Relaxed structures: Ca3W on amorphous HfSiO4

The learned potential PET-MAD made the oxide and the electrode by melting and quenching. DFT then relaxed the atoms toward forces of 0.1 eV/Å.

A periodic stack of oxide and electrode (Ca25Hf19O76Si19W8), relaxed in r2SCAN:
147
Lattice="10.5 0 0 0 10.5 0 0 0 25.905" pbc="T T T"
O 4.882 10.448 0.046
O 10.027 0.605 0.28
O 9.373 8.372 0.269
O 5.854 7.11 0.375
Hf 6.393 3.173 0.5
O 2.576 8.653 0.908
Si 6.158 0.372 1.107
O 4.849 4.643 1.063
Hf 3.141 0.367 1.317
O 3.53 2.289 1.342
O 0.94 3.973 1.437
O 9.59 6.154 1.388
O 2.67 6.256 1.403
O 6.79 9.363 1.733
Hf 2.855 4.069 1.754
Si 6.122 7.858 1.804
Si 10.268 0.748 1.869
O 1.336 0.601 2.151
Hf 9.7 4.164 2.231
O 7.391 3.982 2.327
O 9.577 2.136 2.408
O 4.857 0.261 2.5
O 7.339 7.117 2.537
Hf 9.05 8.097 2.49
O 4.725 8.019 2.592
O 9.371 10.098 2.632
Hf 2.64 7.614 2.955
O 0.571 7.666 3.386
Ca 7.714 1.336 3.495
O 2.755 3.916 3.685
O 5.363 5.392 3.665
Si 6.638 4.375 3.77
O 2.849 9.453 3.804
O 10.205 4.521 4.056
Hf 4.917 9.61 4.166
O 6.261 2.902 4.397
O 3.358 6.713 4.565
O 8.922 8.102 4.574
O 1.517 1.793 4.837
O 7.626 5.136 4.782
Si 4.933 6.387 4.92
O 6.442 0.185 4.979
Si 2.362 3.174 5.042
Si 10.477 7.817 4.958
O 5.642 7.891 5.04
Hf 1.98 0.013 5.458
Si 10.472 4.846 5.637
O 0.623 9.072 5.725
O 4.016 0.064 5.778
O 0.235 6.453 5.767
Hf 5.407 1.777 6.043
O 3.638 2.81 5.982
O 1.404 4.099 6.03
O 5.311 5.625 6.301
Ca 7.379 8.761 6.322
O 9.346 4.364 6.668
Hf 7.36 4.734 6.726
O 6.444 3.066 7.186
Ca 2.14 2.766 8.026
Ca 4.131 9.959 8.192
Ca 4.507 5.99 8.376
Ca 10.49 9.768 8.647
Ca 5.839 2.556 9.415
W 7.24 10.107 9.527
Ca 8.14 6.806 9.571
Ca 9.251 2.068 10.791
Ca 5.379 8.182 11.226
W 8.478 9.472 11.365
Ca 2.737 0.305 11.524
Ca 2.873 4.242 11.651
W 6.588 0.487 11.922
Ca 0.441 7.503 12.026
Ca 6.629 4.538 12.575
W 4.69 1.978 13.208
Ca 10.353 0.282 13.679
W 5.132 10.163 13.934
W 2.383 2.179 14.122
Ca 3.496 7.48 14.066
Ca 7.536 7.99 14.209
Ca 10.376 4.394 14.436
W 2.795 10.303 14.745
Ca 7.35 1.571 14.957
Ca 3.914 4.483 15.633
W 4.271 1.616 15.853
Ca 0.621 8.153 16.262
Ca 1.27 1.529 17.127
Ca 4.485 9.429 17.347
Si 3.984 2.269 18.125
Ca 6.948 3.392 18.072
O 2.591 2.005 19.142
O 4.948 3.216 19.166
O 3.844 8.433 19.48
O 4.928 0.673 20.132
O 7.503 2.691 20.249
O 2.357 6.095 20.161
Si 3.623 7.077 20.316
O 5.001 6.242 20.424
O 10.471 1.42 20.889
Hf 5.557 2.4 20.906
Hf 1.911 1.911 21.048
Ca 0.032 9.458 21.092
Hf 4.382 9.66 21.151
O 8.438 10.313 21.231
O 1.52 3.826 21.251
O 6.207 8.819 21.345
Si 1.725 5.363 21.504
O 2.279 10.294 21.521
Hf 8.624 1.799 21.632
O 7.364 5.84 21.625
Si 5.793 5.815 21.779
O 3.344 7.786 21.825
O 0.351 6.099 21.877
O 5.437 4.248 22.024
O 8.837 7.929 21.968
Si 7.672 9.065 21.957
O 3.828 2.357 22.136
O 6.613 1.431 22.437
Hf 9.046 5.961 22.629
O 2.805 5.541 22.786
O 8.991 3.764 22.958
O 5.169 6.669 23.051
O 1.551 1.629 23.165
O 4.307 10.092 23.189
Si 3.558 6.95 23.309
O 7.473 9.469 23.541
O 0.251 9.585 23.604
Hf 2.17 10.134 23.588
O 9.007 1.393 23.735
Hf 4.363 3.565 23.66
Hf 5.95 0.366 24.09
O 2.736 8.101 24.23
Si 9.205 2.906 24.356
Si 1.633 2.291 24.644
O 9.08 6.249 24.57
O 5.434 2.27 24.71
O 2.746 3.444 24.826
O 5.826 4.772 24.751
Hf 9.141 10.047 24.836
O 0.216 3.006 24.931
O 3.697 6.274 25.09
O 2.186 0.851 25.324
O 0.959 6.819 25.474
O 7.302 0.242 25.636
O 8.217 3.279 25.589
Si 5.124 5.761 25.807
Si 9.889 6.838 25.829
Si 2.463 7.28 25.895

A periodic stack of oxide and electrode (Ca25Hf19O76Si19W8), relaxed in r2SCAN:
147
Lattice="10.5 0 0 0 10.5 0 0 0 25.0526" pbc="T T T"
O 1.683 2.882 0.277
Si 8.674 8.652 0.327
O 1.297 0.053 0.478
Hf 7.472 3.891 0.624
O 8.455 10.273 0.578
O 3.995 1.458 0.893
Hf 0.09 4.235 1.091
O 5.418 7.019 1.201
O 2.438 7.699 1.31
O 6.956 1.9 1.504
Si 7.416 0.334 1.676
Hf 1.911 1.418 1.709
O 8.699 7.845 1.707
O 6.077 9.948 1.693
O 5.624 4.17 1.787
Hf 4.514 8.775 1.832
O 8.715 4.835 1.977
O 0.296 2.627 2.416
O 0.513 6.071 2.433
Hf 5.054 2.324 2.581
Si 1.914 6.888 2.636
O 3.112 10.12 2.591
O 8.219 0.212 3.139
Hf 5.164 5.672 3.144
O 3.116 5.902 3.077
O 3.087 2.606 3.193
Hf 8.928 6.501 3.164
O 0.869 0.261 3.37
O 4.966 7.946 3.558
O 6.983 6.266 3.652
O 1.683 8.149 3.727
Si 2.095 9.747 3.801
O 5.252 0.943 3.932
Hf 9.959 1.704 4.041
O 8.283 2.732 4.241
O 5.694 3.638 4.262
O 8.349 8.266 4.344
Si 8.178 9.836 4.545
O 9.401 5.756 4.999
Hf 2.531 3.012 5.131
Si 7.006 3.088 5.135
Hf 6.27 7.702 5.175
O 2.715 10.217 5.218
O 5.001 6.036 5.281
O 9.31 0.145 5.402
O 0.69 2.404 5.358
O 6.772 9.82 5.409
Hf 4.784 0.323 5.74
O 2.801 4.776 5.883
O 6.459 1.94 6.135
Hf 3.21 6.788 6.1
O 7.479 4.283 6.195
O 4.616 8.509 6.247
O 3.721 2.031 6.335
Si 8.494 5.601 6.306
O 7.41 6.797 6.609
O 1.534 7.706 6.696
Ca 5.071 4.239 6.904
Ca 0.91 10.02 6.94
Ca 7.908 0.604 7.361
O 9.418 5.592 7.672
Hf 0.447 7.04 8.226
Ca 4.418 8.635 8.573
Ca 7.689 7.012 8.951
Ca 3.332 1.587 9.091
Ca 9.931 3.86 9.217
W 9.92 9.052 9.634
W 0.126 0.915 9.953
Ca 2.91 5.397 9.951
W 1.715 9.473 10.328
Ca 7.263 0.064 10.555
Ca 6.123 3.75 10.802
W 1.502 2.225 11.634
Ca 0.039 7.067 11.969
Ca 5.245 7.632 12.029
W 0.717 10.477 12.443
Ca 9.09 2.413 12.754
Ca 3.986 0.777 12.982
Ca 3.895 4.55 13.733
Ca 7.976 9.487 13.764
W 1.251 2.284 14.106
Ca 7.463 5.42 14.314
Ca 2.602 8.415 14.53
W 0.425 0.201 14.913
W 5.633 7.49 14.912
Ca 0.985 5.179 15.767
Ca 9.172 2.125 16.51
Ca 2.739 2.189 16.73
Ca 8.634 8.062 16.661
Ca 5.445 9.967 16.655
Ca 4.713 5.775 17.356
O 2.719 4.392 17.649
O 0.247 4.966 18.016
Ca 1.99 9.314 18.18
O 8.302 4.042 18.46
O 8.703 6.71 18.593
O 8.227 9.361 18.554
O 6.001 0.189 18.848
Si 1.703 4.713 18.843
Si 9.339 5.254 18.83
O 5.854 3.006 19.107
O 8.179 1.629 19.168
Si 7.558 0.135 19.3
Si 7.415 3.09 19.482
O 2.109 6.089 19.593
Hf 4.681 1.432 19.755
O 1.508 3.506 19.901
Hf 7.651 7.914 19.959
O 9.843 5.124 20.345
O 1.967 8.526 20.404
O 7.596 9.981 20.819
O 7.683 3.583 20.987
Si 2.133 6.991 20.964
O 4.351 10.166 21.15
O 3.583 2.633 21.219
Si 1.907 2.757 21.288
O 8.946 7.397 21.302
O 1.243 1.293 21.361
O 6.042 8.037 21.45
O 5.96 1.522 21.457
O 3.639 6.711 21.585
Hf 2.406 10.215 21.594
Si 9.795 6.071 21.662
O 6.123 5.451 21.851
O 0.871 6.483 21.911
Si 5.188 6.782 22.093
Hf 6.04 10.116 22.144
Si 7.382 4.468 22.318
O 1.491 3.594 22.612
O 8.804 5.219 22.669
Hf 4.875 2.572 22.929
O 2.009 8.936 22.998
O 3.33 1.046 23.343
O 6.733 3.469 23.468
O 5.143 7.059 23.682
O 5.666 0.662 23.945
O 3.713 3.912 23.868
Si 2.103 3.935 24.101
Si 4.161 0.472 24.629
O 7.296 8.219 24.557
O 10.069 8.403 24.618
O 1.279 5.182 24.749
O 7.123 5.63 24.833
Hf 1.505 8.771 24.844
Si 6.266 6.962 24.857
O 9.255 3.4 25.024
O 3.839 9.447 24.994
